Relaxed structures: Al0.125Ga0.875N/GaN on GaN(0001)

Each layer is strained to the substrate's lattice, and an alloy is one quasirandom cell.

A superlattice of the two layers (Al3Ga45N48), relaxed in r2SCAN:
96
Lattice="6.364 0 0 -3.182 5.5114 0 0 0 30.993" pbc="T T T"
N 3.182 1.837 0.646
N 0 1.878 0.664
N -1.556 4.572 0.665
N 1.556 4.572 0.665
Ga 1.59 0.917 1.279
Ga 4.774 0.917 1.279
Al 0 3.674 1.274
Ga 3.182 3.676 1.281
N 1.592 0.918 3.228
N 4.772 0.918 3.228
N 0 3.675 3.17
N 3.182 3.674 3.232
Ga 0 1.845 3.848
Ga 3.182 1.836 3.865
Ga -1.583 4.59 3.854
Ga 1.583 4.589 3.854
N 0 1.84 5.797
N 3.182 1.835 5.817
N -1.586 4.593 5.807
N 1.587 4.593 5.807
Ga 1.586 0.919 6.446
Ga 4.778 0.919 6.446
Ga 0 3.671 6.448
Ga 3.182 3.677 6.438
N 1.552 0.937 8.404
N 4.812 0.937 8.404
N 0 3.633 8.398
N 3.182 3.678 8.385
Al 0 1.841 9.015
Ga 3.182 1.836 9.005
Ga -1.587 4.592 9.019
Ga 1.587 4.592 9.019
N 3.182 1.838 10.948
N 0 1.88 10.912
N -1.555 4.574 10.97
N 1.555 4.574 10.97
Ga 1.584 0.923 11.567
Ga 4.78 0.923 11.567
Al 0 3.668 11.566
Ga 3.182 3.676 11.577
N 1.588 0.92 13.516
N 4.776 0.92 13.516
N 0 3.67 13.461
N 3.182 3.675 13.522
Ga 0 1.844 14.146
Ga 3.182 1.836 14.148
Ga -1.583 4.589 14.14
Ga 1.583 4.589 14.14
N 0 1.84 16.097
N 3.182 1.836 16.099
N -1.588 4.592 16.093
N 1.588 4.592 16.093
Ga 1.591 0.918 16.731
Ga 4.773 0.918 16.731
Ga 0 3.675 16.737
Ga 3.182 3.675 16.729
N 1.59 0.918 18.685
N 4.773 0.918 18.685
N 0 3.674 18.688
N 3.182 3.675 18.684
Ga 0 1.837 19.324
Ga 3.182 1.837 19.321
Ga -1.592 4.593 19.324
Ga 1.592 4.593 19.324
N 0 1.837 21.278
N 3.182 1.837 21.276
N -1.591 4.593 21.278
N 1.591 4.593 21.278
Ga 1.591 0.919 21.917
Ga 4.773 0.919 21.917
Ga 0 3.674 21.917
Ga 3.182 3.674 21.917
N 1.591 0.919 23.872
N 4.773 0.919 23.872
N 0 3.674 23.872
N 3.182 3.674 23.872
Ga 0 1.837 24.511
Ga 3.182 1.837 24.514
Ga -1.591 4.593 24.511
Ga 1.591 4.593 24.511
N 0 1.837 26.465
N 3.182 1.837 26.469
N -1.591 4.593 26.465
N 1.591 4.593 26.465
Ga 1.59 0.918 27.106
Ga 4.774 0.918 27.106
Ga 0 3.674 27.102
Ga 3.182 3.676 27.106
N 1.589 0.917 29.061
N 4.775 0.917 29.061
N 0 3.675 29.052
N 3.182 3.677 29.061
Ga 0 1.841 29.699
Ga 3.182 1.837 29.692
Ga -1.588 4.591 29.699
Ga 1.588 4.591 29.699
